Relaxed structures: P63/mmc Na3As(10-10) on I-42m Zr3GeO8(103)

2 cells of Na3As(10-10) on 2 of Zr3GeO8(103), with [1-210] along [010]; the film is strained by +2.5% and +0.0% in the plane and −0.2% along its normal. The learned potential PET-MAD placed the film on the substrate, for up to three pairs of terminations. DFT then relaxed up to 6 Å on each side of the interface, with the rest of the substrate held and the rest of the film rigid, and the same atoms of each slab alone.

The interface (24 As, 14 Ge, 72 Na, 112 O and 42 Zr atoms), relaxed in r2SCAN+rVV10:
264
Lattice="5.0088 0 0 0 18.3055 0 0 0 60.48" pbc="T T F"
O 3.21 0.07 7.047
O 3.899 3.359 7.028
O 0.705 9.223 7.047
O 1.394 12.512 7.028
Zr 2.643 1.903 7.593
Zr 0.138 11.056 7.593
O 3.669 6.215 8.081
O 1.164 15.368 8.081
O 1.046 0.418 8.195
O 3.55 9.57 8.195
Zr 4.899 7.798 8.272
Zr 2.394 16.951 8.272
Zr 4.787 4.389 8.514
Zr 2.282 13.542 8.514
O 1.072 6.036 8.64
O 3.577 15.188 8.64
O 1.4 3.064 8.772
O 3.905 12.216 8.772
O 3.745 1.914 9.308
O 1.241 11.067 9.308
Ge 4.987 0.636 9.558
Ge 2.482 9.789 9.558
O 1.383 8.404 9.711
O 3.887 17.557 9.711
O 3.51 4.461 10.064
Zr 2.479 6.26 10.087
O 3.915 7.789 10.115
O 1.006 13.614 10.064
Zr 4.983 15.413 10.087
O 1.411 16.942 10.115
O 0.949 1.229 10.89
Zr 2.432 2.815 10.924
O 3.453 10.382 10.89
Zr 4.936 11.968 10.924
O 1.127 4.55 10.989
O 3.631 13.703 10.989
Zr 0.058 8.338 11.719
Zr 2.563 17.491 11.719
O 3.434 1.032 11.752
O 1.572 7.016 11.844
O 0.93 10.184 11.752
O 4.076 16.169 11.844
O 3.978 6.244 12.195
O 1.473 15.397 12.195
Ge 0.015 4.836 12.351
Ge 2.519 13.989 12.351
O 3.94 3.432 12.507
O 1.435 12.584 12.507
O 1.519 2.648 12.845
O 4.023 11.801 12.845
O 3.49 8.658 12.977
O 0.986 17.811 12.977
Zr 0 1.296 13.063
Zr 2.504 10.448 13.063
O 1.069 5.187 13.728
O 3.573 14.339 13.728
Zr 2.504 6.9 13.778
O 1.069 8.613 13.829
Zr 0 16.053 13.778
O 3.573 17.766 13.829
Zr 2.504 3.352 14.494
Zr 0 12.504 14.494
O 3.49 5.142 14.58
O 0.986 14.295 14.58
O 4.023 1.999 14.712
O 1.519 11.152 14.712
O 1.435 1.216 15.05
O 3.94 10.368 15.05
Ge 0 8.956 15.209
Ge 2.504 18.108 15.209
O 3.94 7.543 15.367
O 1.435 16.696 15.367
O 1.519 6.76 15.705
O 4.023 15.912 15.705
O 0.986 3.617 15.838
O 3.49 12.77 15.838
Zr 0 5.407 15.924
Zr 2.504 14.56 15.924
O 3.573 0.145 16.588
Zr 0 1.859 16.639
O 1.069 9.298 16.588
Zr 2.504 11.012 16.639
O 3.573 3.572 16.689
O 1.069 12.725 16.689
O 0.986 0.101 17.44
Zr 2.504 7.463 17.354
O 3.49 9.254 17.44
Zr 0 16.616 17.354
O 4.023 6.111 17.572
O 1.519 15.263 17.572
O 1.435 5.327 17.911
O 3.94 14.48 17.911
Ge 2.504 3.915 18.069
Ge 0 13.067 18.069
O 1.435 2.502 18.228
O 3.94 11.655 18.228
O 4.023 1.719 18.566
O 1.519 10.871 18.566
O 0.986 7.729 18.698
O 3.49 16.881 18.698
Zr 2.504 0.366 18.784
Zr 0 9.519 18.784
O 3.573 4.257 19.449
O 1.069 13.41 19.449
Zr 0 5.971 19.5
Zr 2.504 15.123 19.5
O 3.573 7.684 19.55
O 1.069 16.837 19.55
Zr 0 2.422 20.215
Zr 2.504 11.575 20.215
O 0.986 4.212 20.301
O 3.49 13.365 20.301
O 1.519 1.07 20.433
O 4.023 10.222 20.433
O 3.94 0.286 20.771
O 1.435 9.439 20.771
Ge 2.504 8.026 20.93
Ge 0 17.179 20.93
O 1.435 6.614 21.088
O 3.94 15.767 21.088
O 4.042 5.793 21.439
O 3.474 2.689 21.533
O 0.968 11.843 21.546
O 1.529 14.952 21.455
Zr 2.485 4.484 21.662
Zr 4.986 13.628 21.658
O 3.649 8.321 22.246
Zr 2.493 0.93 22.314
Zr 4.986 10.067 22.342
O 1.079 17.505 22.289
O 1.055 2.693 22.366
O 3.547 11.818 22.39
Zr 0.025 6.549 23.057
Zr 2.488 15.653 23.114
O 1.531 5.195 23.33
O 1.017 8.341 23.308
O 4.022 14.326 23.32
O 3.446 17.462 23.323
O 3.951 4.373 23.692
O 1.468 13.543 23.729
Ge 0.078 3.009 23.81
Ge 2.56 12.136 23.829
O 3.859 1.689 23.93
O 1.306 10.859 23.97
O 1.402 0.938 24.114
O 3.889 10.011 24.164
O 3.565 6.783 24.403
O 0.934 15.931 24.402
Zr 0.093 17.767 24.556
Zr 2.574 8.537 24.699
O 1.057 3.302 25.233
O 3.593 12.415 25.229
Zr 2.658 5.007 25.28
Zr 0.067 14.135 25.278
O 1.279 6.674 25.587
Zr 2.63 1.474 25.663
Zr 0.11 10.623 25.709
O 3.498 15.581 25.656
O 4.142 0.304 26.117
O 1.723 9.568 26.246
O 1.595 17.82 26.232
O 4.213 8.605 26.303
O 3.16 3.235 26.393
O 0.727 12.39 26.401
O 3.897 5.738 26.788
Ge 0.077 7.107 26.879
O 1.072 14.979 26.872
Ge 2.335 16.281 26.867
Na 2.645 13.163 27.311
Na 0.04 3.708 27.436
Na 0.067 17.924 27.969
Na 2.898 8.795 28.076
Na 1.224 11.098 28.776
As 0.758 7.238 29.107
Na 0.107 14.683 29.097
As 2.746 16.658 29.147
Na 3.364 5.445 29.164
Na 2.196 1.619 29.363
As 3.876 11.929 30.015
As 4.554 2.786 30.346
Na 4.284 9.129 30.745
Na 4.49 18.244 30.856
Na 1.598 12.268 31.654
Na 1.898 3.297 31.809
Na 1.719 7.33 31.827
Na 1.858 16.374 31.851
Na 4.271 1.663 33.337
Na 4.274 4.74 33.34
As 4.272 7.778 33.336
Na 4.271 10.816 33.337
Na 4.274 13.893 33.34
As 4.272 16.931 33.336
Na 1.77 0.168 34.782
As 1.768 3.202 34.785
Na 1.766 6.235 34.782
Na 1.77 9.321 34.782
As 1.768 12.355 34.785
Na 1.766 15.388 34.782
Na 4.272 3.201 36.228
Na 4.272 7.778 36.225
Na 4.272 12.354 36.228
Na 4.272 16.93 36.225
Na 1.767 1.663 37.669
Na 1.769 4.74 37.672
As 1.768 7.778 37.668
Na 1.767 10.816 37.669
Na 1.769 13.893 37.672
As 1.768 16.931 37.668
Na 4.274 0.168 39.114
As 4.273 3.202 39.117
Na 4.271 6.235 39.114
Na 4.274 9.321 39.114
As 4.273 12.355 39.117
Na 4.271 15.388 39.114
Na 1.768 3.201 40.559
Na 1.768 7.778 40.557
Na 1.768 12.354 40.559
Na 1.768 16.93 40.557
Na 4.271 1.663 42.001
Na 4.274 4.74 42.004
As 4.272 7.778 41.999
Na 4.271 10.816 42.001
Na 4.274 13.893 42.004
As 4.272 16.931 41.999
Na 1.77 0.168 43.445
As 1.768 3.202 43.448
Na 1.766 6.235 43.446
Na 1.77 9.321 43.445
As 1.768 12.355 43.448
Na 1.766 15.388 43.446
Na 4.272 3.201 44.891
Na 4.272 7.778 44.889
Na 4.272 12.354 44.891
Na 4.272 16.93 44.889
Na 1.767 1.663 46.332
Na 1.769 4.74 46.335
As 1.768 7.778 46.331
Na 1.767 10.816 46.332
Na 1.769 13.893 46.335
As 1.768 16.931 46.331
Na 4.274 0.168 47.777
As 4.273 3.202 47.78
Na 4.271 6.235 47.777
Na 4.274 9.321 47.777
As 4.273 12.355 47.78
Na 4.271 15.388 47.777
Na 1.766 3.197 49.168
Na 1.766 12.35 49.168
Na 1.769 7.773 49.27
Na 1.769 16.926 49.27
Na 4.271 1.663 50.622
Na 4.267 4.738 50.626
Na 4.271 10.816 50.622
Na 4.267 13.891 50.626
As 4.272 7.777 50.818
As 4.272 16.93 50.818
As 1.766 3.201 52.014
As 1.766 12.354 52.014
Na 1.772 0.244 52.086
Na 1.762 6.162 52.084
Na 1.772 9.396 52.086
Na 1.762 15.315 52.084
Na 4.269 3.205 53.488
Na 4.269 12.358 53.488

The strained slab of P63/mmc Na3As(10-10) alone (24 As and 72 Na atoms), relaxed in r2SCAN+rVV10:
96
Lattice="5.0088 0 0 0 18.3055 0 0 0 40.32" pbc="T T F"
Na 4.242 7.802 7.231
Na 4.242 16.955 7.231
Na 1.742 1.605 8.634
Na 1.746 4.84 8.633
Na 1.742 10.758 8.634
Na 1.746 13.993 8.633
As 1.739 7.798 8.705
As 1.739 16.951 8.705
As 4.25 3.222 9.901
As 4.25 12.375 9.901
Na 4.248 0.182 10.095
Na 4.246 6.261 10.096
Na 4.248 9.335 10.095
Na 4.246 15.414 10.096
Na 1.746 3.219 11.448
Na 1.746 12.372 11.448
Na 1.743 7.796 11.551
Na 1.743 16.948 11.551
Na 4.248 1.686 12.939
Na 4.251 4.764 12.942
As 4.249 7.801 12.937
Na 4.248 10.839 12.939
Na 4.251 13.917 12.942
As 4.249 16.954 12.937
Na 1.747 0.191 14.383
As 1.745 3.225 14.386
Na 1.743 6.259 14.383
Na 1.747 9.344 14.383
As 1.745 12.378 14.386
Na 1.743 15.411 14.383
Na 4.25 3.225 15.829
Na 4.249 7.801 15.826
Na 4.25 12.377 15.829
Na 4.249 16.954 15.826
Na 1.744 1.686 17.27
Na 1.746 4.764 17.273
As 1.745 7.801 17.269
Na 1.744 10.839 17.27
Na 1.746 13.917 17.273
As 1.745 16.954 17.269
Na 4.251 0.191 18.715
As 4.25 3.225 18.718
Na 4.248 6.259 18.715
Na 4.251 9.344 18.715
As 4.25 12.378 18.718
Na 4.248 15.411 18.715
Na 1.745 3.225 20.16
Na 1.745 7.801 20.158
Na 1.745 12.377 20.16
Na 1.745 16.954 20.158
Na 4.248 1.686 21.602
Na 4.251 4.764 21.605
As 4.249 7.801 21.601
Na 4.248 10.839 21.602
Na 4.251 13.917 21.605
As 4.249 16.954 21.601
Na 1.747 0.191 23.047
As 1.745 3.225 23.049
Na 1.743 6.259 23.047
Na 1.747 9.344 23.047
As 1.745 12.378 23.049
Na 1.743 15.411 23.047
Na 4.25 3.225 24.492
Na 4.249 7.801 24.49
Na 4.25 12.377 24.492
Na 4.249 16.954 24.49
Na 1.744 1.686 25.933
Na 1.746 4.764 25.936
As 1.745 7.801 25.932
Na 1.744 10.839 25.933
Na 1.746 13.917 25.936
As 1.745 16.954 25.932
Na 4.251 0.191 27.378
As 4.25 3.225 27.381
Na 4.248 6.259 27.378
Na 4.251 9.344 27.378
As 4.25 12.378 27.381
Na 4.248 15.411 27.378
Na 1.743 3.22 28.769
Na 1.743 12.373 28.769
Na 1.746 7.796 28.871
Na 1.746 16.949 28.871
Na 4.248 1.687 30.223
Na 4.244 4.761 30.227
Na 4.248 10.839 30.223
Na 4.244 13.914 30.227
As 4.25 7.8 30.419
As 4.25 16.953 30.419
As 1.743 3.225 31.615
As 1.743 12.377 31.615
Na 1.749 0.267 31.687
Na 1.739 6.185 31.685
Na 1.749 9.42 31.687
Na 1.739 15.338 31.685
Na 4.246 3.229 33.089
Na 4.246 12.381 33.089

The interface (24 As, 14 Ge, 72 Na, 112 O and 42 Zr atoms), relaxed in r2SCAN+rVV10:
264
Lattice="5.0088 0 0 0 18.3055 0 0 0 60.48" pbc="T T F"
O 3.811 2.054 7.309
O 1.307 11.207 7.309
O 1.637 8.246 7.729
O 4.142 17.399 7.729
O 3.285 4.545 7.86
O 0.781 13.698 7.86
Ge 4.673 0.73 7.977
O 4.146 7.387 7.95
Ge 2.169 9.883 7.977
O 1.642 16.54 7.95
Zr 2.576 6.287 8.398
Zr 0.072 15.439 8.398
O 1.293 1.075 8.542
O 3.798 10.228 8.542
Zr 2.646 2.912 8.818
Zr 0.141 12.065 8.818
O 1.15 4.529 9.005
O 3.655 13.681 9.005
Zr 4.975 8.286 9.447
Zr 2.47 17.439 9.447
O 3.725 0.906 9.61
O 1.22 10.059 9.61
O 1.435 6.98 9.997
O 3.94 16.133 9.997
O 3.854 6.138 10.198
O 1.35 15.291 10.198
Ge 0.055 4.817 10.335
Ge 2.56 13.97 10.335
O 4 3.383 10.45
O 1.496 12.536 10.45
O 1.601 2.551 10.836
O 4.105 11.704 10.836
O 3.521 8.637 10.899
O 1.017 17.79 10.899
Zr 0.046 1.278 11.179
Zr 2.55 10.431 11.179
O 1.048 5.133 11.781
Zr 2.48 6.908 11.828
O 3.552 14.285 11.781
Zr 4.985 16.061 11.828
O 1.15 8.67 11.936
O 3.654 17.823 11.936
Zr 2.482 3.353 12.509
Zr 4.986 12.506 12.509
O 3.474 5.135 12.621
O 0.97 14.287 12.621
O 4.023 1.999 12.75
O 1.519 11.152 12.75
O 1.435 1.216 13.088
O 3.94 10.368 13.088
Ge 0 8.956 13.247
Ge 2.504 18.108 13.247
O 3.94 7.543 13.405
O 1.435 16.696 13.405
O 1.519 6.76 13.744
O 4.023 15.912 13.744
O 0.986 3.617 13.876
O 3.49 12.77 13.876
Zr 0 5.407 13.962
Zr 2.504 14.56 13.962
O 3.573 0.145 14.626
O 1.069 9.298 14.626
Zr 0 1.859 14.677
O 3.573 3.572 14.728
Zr 2.504 11.012 14.677
O 1.069 12.725 14.728
Zr 2.504 7.463 15.392
Zr 0 16.616 15.392
O 0.986 0.101 15.479
O 3.49 9.254 15.479
O 4.023 6.111 15.611
O 1.519 15.263 15.611
O 1.435 5.327 15.949
O 3.94 14.48 15.949
Ge 2.504 3.915 16.107
Ge 0 13.067 16.107
O 1.435 2.502 16.266
O 3.94 11.655 16.266
O 4.023 1.719 16.604
O 1.519 10.871 16.604
O 0.986 7.729 16.736
O 3.49 16.881 16.736
Zr 2.504 0.366 16.823
Zr 0 9.519 16.823
O 3.573 4.257 17.487
Zr 0 5.971 17.538
O 1.069 13.41 17.487
Zr 2.504 15.123 17.538
O 3.573 7.684 17.588
O 1.069 16.837 17.588
Zr 0 2.422 18.253
O 0.986 4.212 18.339
Zr 2.504 11.575 18.253
O 3.49 13.365 18.339
O 1.519 1.07 18.471
O 4.023 10.222 18.471
O 3.94 0.286 18.809
O 1.435 9.439 18.809
Ge 2.504 8.026 18.968
Ge 0 17.179 18.968
O 1.435 6.614 19.127
O 3.94 15.767 19.127
O 4.023 5.83 19.465
O 1.519 14.983 19.465
O 3.49 2.688 19.597
O 0.986 11.84 19.597
Zr 2.504 4.478 19.683
Zr 0 13.631 19.683
O 3.573 8.369 20.348
O 1.069 17.521 20.348
Zr 2.504 0.929 20.398
O 1.069 2.643 20.449
Zr 0 10.082 20.398
O 3.573 11.796 20.449
Zr 0 6.534 21.113
Zr 2.504 15.687 21.113
O 0.986 8.324 21.2
O 3.49 17.477 21.2
O 1.519 5.181 21.332
O 4.023 14.334 21.332
O 3.94 4.423 21.649
O 1.418 13.563 21.637
Ge 0.011 3.022 21.823
Ge 2.475 12.148 21.81
O 3.985 1.59 21.991
O 1.453 10.714 21.988
O 1.571 0.825 22.317
O 4.039 9.938 22.327
O 0.942 15.941 22.428
O 3.482 6.816 22.451
Zr 2.526 8.616 22.498
Zr 0.086 17.767 22.459
O 1.046 3.371 23.233
Zr 2.499 5.064 23.268
O 1.03 6.652 23.314
O 3.468 12.463 23.25
Zr 4.918 14.214 23.259
O 3.464 15.778 23.343
O 0.873 12.513 23.938
Zr 2.668 1.48 23.998
O 3.508 3.366 23.968
O 1.406 9.114 24.125
Zr 4.968 10.678 24.059
O 4.075 18.3 24.087
O 1.524 17.708 24.493
O 3.922 8.596 24.575
Ge 0.084 7.255 24.675
Ge 2.496 16.247 24.749
O 3.943 5.879 24.871
O 1.301 14.924 24.876
Zr 0.003 3.444 25.317
O 1.262 1.802 25.447
O 1.637 4.761 25.428
Zr 2.255 12.676 25.373
O 3.908 13.95 25.394
O 3.555 10.997 25.55
O 3.831 1.671 25.846
O 1.125 10.865 25.811
Zr 0.108 0.065 25.984
O 1.179 7.38 26.067
Zr 2.401 9.251 26.055
O 3.59 16.591 26.096
Zr 2.868 5.828 26.701
Zr 0.003 14.976 26.796
O 4.172 4.288 26.94
O 1.29 13.407 26.988
O 0.909 16.692 26.952
O 3.44 7.695 27.146
Na 4.763 11.599 27.349
Na 2.642 2.468 27.396
Na 0.469 7.517 28.197
Na 2.566 17.183 28.195
As 0.538 1.083 28.752
As 1.537 10.088 28.84
Na 0.306 4.023 28.851
Na 1.701 13.001 29.067
Na 3.269 8.134 29.546
As 4.035 14.569 29.618
As 2.902 5.322 29.765
Na 3.226 2.196 30.183
Na 3.916 11.191 30.241
Na 4.426 17.352 30.273
Na 1.316 14.818 31.325
Na 0.755 5.673 31.444
Na 1.023 1.108 31.599
Na 1.146 9.745 31.589
As 3.555 0.924 33.032
Na 3.554 3.961 33.033
Na 3.557 7.039 33.036
As 3.555 10.076 33.032
Na 3.554 13.114 33.033
Na 3.557 16.192 33.036
Na 1.053 2.466 34.478
As 1.051 5.5 34.481
Na 1.05 8.534 34.478
Na 1.053 11.619 34.478
As 1.051 14.653 34.481
Na 1.05 17.686 34.478
Na 3.555 0.923 35.921
Na 3.556 5.5 35.924
Na 3.555 10.076 35.921
Na 3.556 14.652 35.924
As 1.051 0.924 37.364
Na 1.05 3.961 37.365
Na 1.052 7.039 37.368
As 1.051 10.076 37.364
Na 1.05 13.114 37.365
Na 1.052 16.192 37.368
Na 3.557 2.466 38.81
As 3.556 5.5 38.813
Na 3.554 8.534 38.81
Na 3.557 11.619 38.81
As 3.556 14.653 38.813
Na 3.554 17.686 38.81
Na 1.051 0.923 40.253
Na 1.051 5.5 40.255
Na 1.051 10.076 40.253
Na 1.051 14.652 40.255
As 3.555 0.924 41.695
Na 3.554 3.961 41.697
Na 3.557 7.039 41.7
As 3.555 10.076 41.695
Na 3.554 13.114 41.697
Na 3.557 16.192 41.7
Na 1.053 2.466 43.141
As 1.051 5.5 43.144
Na 1.05 8.534 43.142
Na 1.053 11.619 43.141
As 1.051 14.653 43.144
Na 1.05 17.686 43.142
Na 3.555 0.923 44.585
Na 3.556 5.5 44.587
Na 3.555 10.076 44.585
Na 3.556 14.652 44.587
As 1.051 0.924 46.027
Na 1.05 3.961 46.028
Na 1.052 7.039 46.031
As 1.051 10.076 46.027
Na 1.05 13.114 46.028
Na 1.052 16.192 46.031
Na 3.557 2.466 47.473
As 3.556 5.5 47.476
Na 3.554 8.534 47.473
Na 3.557 11.619 47.473
As 3.556 14.653 47.476
Na 3.554 17.686 47.473
Na 1.049 5.495 48.864
Na 1.049 14.648 48.864
Na 1.052 0.919 48.966
Na 1.052 10.071 48.966
Na 3.554 3.962 50.318
Na 3.55 7.036 50.322
Na 3.554 13.114 50.318
Na 3.55 16.189 50.322
As 3.556 0.923 50.514
As 3.556 10.075 50.514
As 1.049 5.5 51.71
As 1.049 14.652 51.71
Na 1.055 2.542 51.782
Na 1.045 8.46 51.78
Na 1.055 11.695 51.782
Na 1.045 17.613 51.78
Na 3.552 5.504 53.184
Na 3.552 14.656 53.184
